Relaxed structures: amorphous B67Si18C15 at 2.455 g/cm³

A learned potential made each cell by melting and quenching, and DFT then relaxed it at 0 K.

A cell of the glass, at a fixed density (B66C15Si18), relaxed in r2SCAN+rVV10:
99
Lattice="9.818 0 0 0 9.818 0 0 0 9.818" pbc="T T T"
Si 4.519 8.36 0.011
B 6.231 5.244 0.066
B 0.153 5.958 0.1
C 8.966 3.142 0.167
B 3.44 4.045 0.379
B 1.041 9.347 0.463
B 4.013 2.536 0.673
C 1.664 5.705 0.734
B 5.071 4.054 0.839
Si 5.952 1.887 0.973
B 8.499 0.294 1.249
B 9.177 1.931 1.348
B 7.929 7.663 1.251
B 8.731 6.02 1.439
B 7.005 6.055 1.492
B 1.834 0.188 1.793
B 2.173 6.823 1.785
B 1.362 8.301 1.94
Si 5.265 9.166 2.096
Si 3.638 1.114 2.15
C 8.413 8.826 2.174
B 9.609 7.614 2.441
Si 7.591 2.84 2.466
B 7.89 4.929 2.563
Si 1.451 4.893 2.689
Si 4.785 4.885 2.726
Si 0.71 1.68 2.882
C 6.438 5.774 2.949
B 9.42 5.805 3.02
B 3.141 6.172 3.165
B 1.479 9.482 3.376
C 1.81 3.162 3.502
Si 3.845 8.025 3.709
B 8.71 8.726 3.698
B 3.315 2.64 3.883
B 5.853 8.295 3.955
C 4.583 3.63 4.051
B 9.374 7.107 4.189
B 0.066 0.126 4.337
C 7.277 2.526 4.287
B 8.111 5.746 4.269
B 6.247 6.566 4.347
B 3.641 0.927 4.394
C 2.719 9.375 4.375
B 7.126 9.241 4.697
B 5.856 3.061 4.759
B 7.718 7.569 4.795
B 1.844 3.138 5.122
Si 5.288 0.167 5.213
B 7.108 1.139 5.16
B 8.388 3.266 5.157
B 4.375 4.721 5.233
Si 2.6 6.341 5.239
B 1.407 8.968 5.186
B 8.474 0.206 5.476
C 8.313 4.765 5.498
B 0.755 7.19 5.482
C 5.485 5.827 5.642
B 3.139 2.138 5.656
B 0.354 0.325 6.07
Si 0.203 2.362 6.071
B 3.028 4.028 6.158
B 7.653 8.423 6.311
C 5.777 3.062 6.376
Si 9.767 5.336 6.57
B 6.774 1.92 6.729
B 1.364 3.946 6.699
Si 6.741 4.727 6.65
Si 4.484 7.052 6.714
Si 2.172 0.912 6.912
B 4.256 2.997 6.857
B 4.792 9.116 6.909
C 8.908 9.529 6.963
Si 9.53 7.766 7.163
B 6.256 8.439 7.262
C 7.517 1.852 8.034
B 2.504 4.052 7.997
B 3.574 9.53 8.047
B 1.379 2.628 8.05
B 8.448 0.589 8.249
B 9.021 5.79 8.405
B 5.564 9.498 8.448
Si 3.405 2.095 8.598
B 7.436 4.824 8.571
B 3.663 6.687 8.745
B 2.637 8.204 8.722
B 7.851 3.12 8.861
B 6.469 7.911 8.885
B 5.417 6.607 9.006
B 6.691 0.863 9.066
B 9.225 7.382 9.091
B 0.136 2.255 9.167
B 0.97 8.068 9.199
B 2.698 5.254 9.272
C 7.873 8.188 9.589
C 8.048 9.688 9.627
B 8.884 4.661 9.73
B 4.484 5.318 9.65
B 9.621 0.613 9.769

A cell of the glass, at a fixed density (B68C15Si18), relaxed in r2SCAN+rVV10:
101
Lattice="9.8683 0 0 0 9.8683 0 0 0 9.8683" pbc="T T T"
C 6.932 2.15 0.085
B 6.128 8.975 0.113
B 8.484 2.596 0.216
B 1.31 9.529 0.231
B 8.767 4.233 0.284
B 9.58 0.453 0.361
B 6.035 6.587 0.416
B 1.09 1.426 0.451
B 6.671 4.982 0.463
B 4.935 5.232 0.536
B 2.465 2.423 0.602
B 8.558 7.879 0.831
Si 2.581 7.007 0.918
Si 4.262 1.375 0.975
B 1.505 5.196 1.083
B 5.952 2.38 1.291
C 7.227 8.835 1.3
B 9.609 5.172 1.446
B 4.525 6.54 1.51
C 1.551 8.498 1.458
B 2.307 3.744 1.71
B 5.856 4.118 1.685
B 7.206 7.123 1.67
B 8.702 9.636 1.732
B 1.237 2.366 1.947
B 9.008 3.521 1.906
B 8.925 6.635 2.011
B 0.024 8.142 2.051
B 4.505 4.986 2.256
B 5.764 1.127 2.532
B 0.751 4.061 2.45
B 6.908 9.713 2.619
B 6.512 2.782 2.766
C 3.422 4.033 2.838
B 1.558 9.08 2.909
B 4.12 0.657 3.081
C 7.941 3.356 3.1
B 7.652 6.651 3.288
Si 4.447 7.493 3.251
B 9.733 9.198 3.33
B 6.474 7.926 3.418
Si 2.145 1.348 3.524
Si 6.83 4.859 3.547
B 8.384 0.351 3.6
B 9.302 7.394 3.715
B 3.559 2.829 3.906
B 3.114 9.277 3.914
B 1.286 4.609 3.982
Si 5.305 2.123 4.349
C 2.813 4.323 4.277
Si 8.378 2.149 4.403
B 7.145 9.227 4.413
Si 4.022 5.649 4.788
Si 0.682 6.331 4.833
B 7.78 7.601 4.806
B 8.819 9.06 4.827
B 2.237 2.896 5.084
C 5.773 5.042 5.168
B 6.784 2.171 5.748
B 3.132 8.895 5.674
Si 5.957 0.239 5.791
Si 0.319 2.5 5.892
B 6.125 6.382 6.032
B 1.993 7.393 5.953
C 3.354 6.713 6.084
B 5.705 3.813 6.173
C 7.573 6.88 6.326
Si 0.048 0.045 6.436
Si 9.126 5.656 6.56
B 4.741 7.308 6.567
B 1.709 8.896 6.789
B 4.556 9.114 6.85
C 9.298 3.716 7.117
B 3.058 0.117 7.196
Si 2.838 2.185 7.213
Si 7.471 3.389 7.198
B 6.871 1.351 7.327
B 4.808 3.343 7.58
B 3.569 6.542 7.744
B 1.897 7.445 7.851
Si 7.534 8.035 8.021
C 7.566 0.16 8.113
B 4.794 7.797 8.191
B 9.09 0.609 8.355
B 6.1 2.528 8.485
Si 0.273 6.463 8.455
B 2.174 9.095 8.536
B 4.006 9.349 8.584
B 9.693 3.484 8.677
Si 3.828 4.746 8.714
B 1.55 2.493 8.909
B 3.167 7.713 8.952
B 0.019 9.079 8.969
B 6.434 0.877 9.055
C 6.064 7.669 9.091
C 9.713 1.868 9.195
C 9.036 7.791 9.163
B 7.227 3.693 9.35
C 5.012 0.171 9.619
B 0.442 4.88 9.619
B 2.178 4.074 9.731

A cell of the glass, at a fixed density (B66C15Si18), relaxed in r2SCAN+rVV10:
99
Lattice="9.818 0 0 0 9.818 0 0 0 9.818" pbc="T T T"
C 5.441 1.932 0.027
B 3.641 7.198 0.013
B 1.123 9.012 0.006
B 7.53 7.155 0.118
Si 8.716 0.601 0.162
C 6.344 6.084 0.523
Si 3.633 2.313 0.628
B 4.529 8.649 0.589
B 2.7 8.66 0.663
B 2.143 6.915 0.875
B 5.093 6.978 1.023
B 7.772 3.674 1.055
B 9.146 7.091 1.105
B 8.116 8.58 1.129
Si 1.002 3.274 1.205
B 6.291 2.455 1.343
C 3.863 4.328 1.371
B 3.617 5.989 1.406
B 0.018 8.88 1.358
B 8.024 1.968 1.508
B 6.7 4.943 1.581
B 3.664 9.259 2.032
B 9.063 3.194 2.118
B 5.25 3.909 2.223
B 2.393 4.151 2.157
B 5.259 8.399 2.195
C 2.259 6.663 2.409
B 2.134 8.338 2.43
C 9.338 6.12 2.453
B 8.307 4.816 2.556
B 1.094 5.609 2.586
Si 3.723 1.26 2.819
B 6.993 1.329 2.795
C 0.666 8.863 2.847
Si 7.05 9.137 2.835
B 5.507 2.267 2.963
Si 4.843 6.595 3.043
B 8.671 1.866 3.151
B 6.067 5.089 3.211
B 1.979 3.003 3.339
B 4.15 8.451 3.568
B 2.924 7.272 3.72
Si 0.477 0.682 3.823
B 8.601 3.529 3.812
B 1.88 4.589 3.761
Si 9.435 7.518 3.836
C 2.249 1.625 3.964
B 5.528 3.691 4.019
B 6.954 2.504 4.209
B 7.204 4.387 4.357
C 7.853 8.312 4.568
Si 0.487 3.715 4.763
C 2.312 7.007 5.114
B 2.348 5.42 5.153
Si 5.173 8.863 5.306
B 2.973 1.71 5.381
B 0.887 7.456 5.423
Si 4.368 3.3 5.657
B 6.888 7.833 5.669
B 0.011 0.477 5.768
Si 6.756 1.872 6.135
Si 7.62 5.211 6.244
B 8.55 9.217 6.162
C 3.179 4.689 6.258
Si 3.427 7.648 6.443
C 0.87 3.19 6.482
B 0.414 8.696 6.516
C 2.749 0.814 6.607
B 8.389 1.064 6.764
Si 0.096 4.944 6.82
B 0.178 1.814 6.946
B 4.169 5.811 6.886
C 6.985 6.859 6.943
B 1.295 0.387 7.041
B 2.325 3.48 6.99
C 5.548 2.912 7.115
Si 4.347 0.125 7.157
B 5.785 5.848 7.459
C 8.938 8.591 7.634
B 6.533 4.185 7.748
B 2.967 4.932 7.966
B 7.91 7.491 8.13
B 1.473 5.816 8.246
B 2.943 6.777 8.161
B 8.872 1.798 8.295
B 0.524 9.111 8.259
B 0.732 1.204 8.596
B 2.835 3.269 8.602
B 4.346 5.862 8.593
B 5.255 2.999 8.672
B 9.809 5.221 8.784
Si 8.244 3.675 8.882
B 5.782 5.179 9.094
Si 5.584 0.106 9.247
B 8.925 6.453 9.338
B 4.104 4.294 9.393
B 7.323 8.852 9.388
B 1.793 2.218 9.492
B 0.786 6.386 9.763

A cell of the glass, at a fixed density (B68C15Si18), relaxed in r2SCAN+rVV10:
101
Lattice="9.8683 0 0 0 9.8683 0 0 0 9.8683" pbc="T T T"
Si 1.805 2.105 0.054
B 8.921 1.061 0.228
B 5.26 2.571 0.441
C 8.602 3.732 0.385
B 4.235 4.115 0.534
Si 4.138 0.56 0.825
B 3.538 2.515 0.947
Si 6.209 7.483 0.934
B 7.484 4.503 1.084
B 7.948 9.712 1.148
B 5.878 4.017 1.16
B 0.671 0.952 1.331
B 2.774 7.695 1.408
Si 9.696 3.065 1.717
Si 0.92 6.889 1.691
Si 6.041 9.64 1.787
B 3.092 3.869 1.909
B 8.972 0.963 2.07
B 4.596 4.677 2.202
Si 7.55 6.149 2.176
Si 4.391 6.804 2.321
Si 2.471 9.456 2.428
B 5.748 3.171 2.625
Si 1.446 4.748 2.678
B 8.693 9.141 2.693
B 0.437 0.132 2.94
B 3.998 2.903 2.936
C 0.083 8.188 2.959
B 8.559 2.405 3.221
B 9.719 3.698 3.626
B 5.577 0.089 3.679
B 5.204 1.908 3.724
B 4.594 8.484 3.84
B 6.87 2.911 3.929
B 7.558 5.803 4.111
C 0.795 0.816 4.4
B 3.118 9.269 4.372
Si 7.629 9.637 4.419
B 2.393 1.009 4.451
B 3.498 2.444 4.52
B 0.359 7.79 4.465
B 9.727 2.109 4.55
B 8.907 4.867 4.602
B 7.998 1.699 4.67
Si 2.436 5.311 4.735
B 7.225 4.374 4.922
B 5.259 7.262 4.87
B 9.039 6.558 5.041
B 6.156 5.836 5.246
B 5.674 8.965 5.16
B 4.315 5.879 5.377
B 0.901 6.389 5.393
B 0.266 9.449 5.448
Si 5.265 1.734 5.69
B 3.202 3.763 5.718
Si 1.922 8.254 5.693
B 7.238 2.835 5.753
B 3.311 0.417 5.934
C 8.185 7.542 5.98
C 8.583 9.019 5.956
B 8.882 2.292 6.09
B 6.599 7.416 6.142
C 4.852 0.032 6.229
B 8.58 3.995 6.221
B 5.428 4.789 6.326
B 4.556 3.365 6.746
B 0.848 0.363 6.894
B 6.113 3.012 7.027
C 2.302 1.012 7.067
B 0.638 6.109 7.067
C 9.342 1.233 7.225
B 8.958 6.757 7.173
B 8.147 0.091 7.264
C 3.203 3.636 7.336
Si 4.542 6.481 7.336
B 2.167 2.521 7.54
B 8.946 5.046 7.561
C 5.95 7.576 7.643
B 1.95 7.7 7.655
Si 5.307 9.321 7.926
C 6.886 0.32 8.267
B 0.262 7.349 8.342
B 9.508 2.295 8.361
B 0.951 8.953 8.437
B 2.454 0.153 8.52
B 9.508 0.185 8.494
C 1.017 3.063 8.512
B 0.696 4.645 8.497
C 3.032 6.91 8.53
B 1.571 6.112 8.56
Si 3.488 4.905 8.682
B 8.313 6.344 8.684
Si 6.623 2.119 8.819
B 6.786 7.109 8.862
C 3.84 9.432 9.138
B 9.026 4.949 9.32
B 7.967 9.662 9.295
C 8.388 2.47 9.434
B 1.001 0.276 9.659
B 0.181 6.251 9.735
B 3.317 8.001 9.696

A cell of the glass, at a fixed density (B66C15Si18), relaxed in r2SCAN+rVV10:
99
Lattice="9.818 0 0 0 9.818 0 0 0 9.818" pbc="T T T"
C 5.242 2.84 0.059
B 0.39 5.284 0.118
C 8.805 6.163 0.257
B 8.399 2.156 0.366
B 2.089 6.084 0.536
B 5.97 1.452 0.582
Si 3.787 3.906 0.735
C 7.741 8.64 0.698
Si 4.083 8.995 0.772
B 2.319 1.281 0.96
B 0.882 0.417 1.188
B 5.758 3.705 1.248
B 8.833 7.584 1.196
B 5.641 5.49 1.411
B 2.509 7.75 1.387
B 0.809 8.51 1.411
C 2.673 2.69 1.633
B 9.133 5.2 1.56
B 5.473 0.299 1.815
B 8.243 3.646 1.834
B 1.074 4.991 1.77
B 6.848 9.04 1.909
B 6.852 4.594 2.089
B 8.118 2.036 2.157
B 6.695 1.172 2.277
B 1.378 3.362 2.258
B 2.374 6.199 2.293
B 6.713 3.006 2.669
B 9.628 7.513 2.771
Si 0.135 1.725 2.877
B 1.526 7.706 2.861
B 6.164 5.899 2.975
Si 3.672 2.385 3.153
B 0.92 6.105 3.151
Si 4.072 5.693 3.253
B 5.158 1.089 3.401
Si 6.591 7.822 3.481
B 5.676 2.701 4.085
B 4.235 3.89 4.315
B 8.728 7.328 4.478
Si 4.448 7.703 4.45
Si 0.817 8.591 4.544
B 0.183 0.678 4.574
Si 0.857 3.726 4.612
Si 6.374 4.643 4.575
C 0.786 5.573 4.635
Si 4.042 0.089 4.795
B 2.669 2.967 4.762
B 6.053 1.174 4.926
B 8.312 4.524 4.899
C 9.087 5.872 4.917
C 7.598 8.155 5.113
Si 7.946 0.218 5.34
Si 1.959 1.184 5.524
B 3.248 4.292 5.553
B 1.644 6.171 5.89
B 9.136 3.567 6.05
B 6.002 5.811 6.249
B 5.091 7.297 6.273
B 6.828 7.443 6.343
B 8.823 5.273 6.428
B 1.08 7.71 6.384
C 2.877 5.333 6.556
Si 5.424 0.597 6.848
B 4.281 6.012 7.058
B 8.557 0.851 7.208
B 8.863 2.499 7.343
B 7.518 5.994 7.255
C 1.91 1.379 7.39
B 9.57 4.186 7.518
B 3.075 2.468 7.582
B 5.851 8.443 7.614
C 4.602 2.067 7.683
B 4.225 7.582 7.777
Si 9.523 8.091 7.836
Si 2.369 8.271 7.828
B 7.6 7.586 7.874
B 0.383 1.417 7.965
Si 2.339 4.308 8.127
Si 5.938 4.979 8.117
B 5.819 3.057 8.304
C 9.302 0.074 8.401
B 2.514 0.332 8.392
B 7.421 2.302 8.368
C 0.535 4.19 8.815
B 4.371 6.168 8.844
B 9.594 2.76 8.97
B 7.499 6.266 9.052
B 4.322 1.732 9.211
B 5.056 7.851 9.256
B 6.787 7.836 9.422
C 7.186 1.272 9.505
C 3.178 5.293 9.491
B 8.178 0.073 9.606
B 0.157 7.086 9.555
C 3.278 0.693 9.684
B 0.047 1.094 9.672
B 1.677 7.8 9.743
B 5.845 6.335 9.788

A cell of the glass, at a fixed density (B68C15Si18), relaxed in r2SCAN+rVV10:
101
Lattice="9.8683 0 0 0 9.8683 0 0 0 9.8683" pbc="T T T"
B 9.662 1.153 0.038
B 6.107 5.27 0.407
B 5.13 8.133 0.479
B 2.343 9.521 0.513
Si 7.793 0.429 0.571
Si 4.247 6.294 0.608
Si 0.409 7.495 0.802
B 6.322 6.94 0.903
C 3.409 0.692 0.999
B 8 4.735 0.981
B 6.587 3.783 1.297
Si 0.709 2.281 1.517
B 2.31 3.636 1.637
C 1.539 8.726 1.561
B 2.769 1.762 1.974
Si 4.526 9.376 1.97
B 7.284 7.407 2.246
B 0.553 6.043 2.358
C 1.824 5.009 2.482
Si 6.553 0.512 2.628
B 5.648 3.079 2.552
B 3.863 2.812 2.654
Si 8.424 5.695 2.696
Si 3.573 5.75 2.804
B 7.906 8.866 2.794
B 0.841 9.474 2.821
B 2.105 8.231 2.948
B 1.511 1.211 3.176
B 0.149 2.515 3.449
B 4.45 4.12 3.548
C 3.521 8.703 3.488
C 9.257 9.151 3.488
B 3.08 1.539 3.726
B 6.642 2.106 3.858
Si 0.343 7.558 3.927
Si 6.548 6.956 4.043
B 8.488 1.978 4.116
Si 1.301 4.315 4.077
B 3.37 7.276 4.104
B 2.349 9.69 4.121
B 5.991 3.693 4.202
B 3.193 3.15 4.3
B 7.282 5.049 4.264
B 9.324 0.488 4.526
B 1.581 2.427 4.45
B 7.832 3.474 4.522
B 3.899 1.853 5.317
B 5.661 2.134 5.333
B 4.465 3.606 5.341
B 2.547 6.732 5.596
C 1.846 9.612 5.648
C 0.422 0.519 5.776
B 1.367 5.335 5.763
B 0.758 6.968 5.77
B 1.023 1.981 5.949
Si 6.561 8.64 5.864
Si 8.075 5.153 6.022
B 2.941 0.722 6.347
B 1.876 8.162 6.37
Si 4.938 0.368 6.451
Si 7.201 2.706 6.457
C 4.172 4.505 6.658
B 9.809 5.732 6.739
B 2.849 5.41 6.895
B 5.496 5.197 7
B 9.502 0.332 7.105
C 6.832 4.448 7.14
B 3.292 7.266 7.139
B 1.015 4.344 7.242
B 7.874 9.554 7.246
C 0.949 2.738 7.317
Si 5.36 7.26 7.318
B 2.602 2.213 7.371
B 0.381 7.5 7.429
C 8.175 1.442 7.514
B 3.879 3.338 7.658
B 2.771 0.61 8.01
B 9.22 8.722 8.004
B 1.995 7.967 8.136
B 9.813 1.769 8.2
C 5.413 0.455 8.326
C 0.178 5.368 8.385
B 7.02 0.642 8.489
B 1.828 5.081 8.59
B 2.824 6.431 8.569
B 0.514 0.084 8.693
B 7.001 4.661 8.657
C 2.067 9.39 8.828
B 5.331 8.851 8.866
B 7.71 8.921 8.882
B 1.1 6.661 8.975
B 8.28 1.977 9.141
C 4.522 3.187 9.077
B 6.579 7.71 9.22
Si 4.105 1.418 9.318
B 8.643 5.037 9.266
B 5.882 3.733 9.612
B 7.381 6.145 9.584
B 7.663 3.425 9.686
Si 3.069 4.174 9.81
B 9.245 9.023 9.759
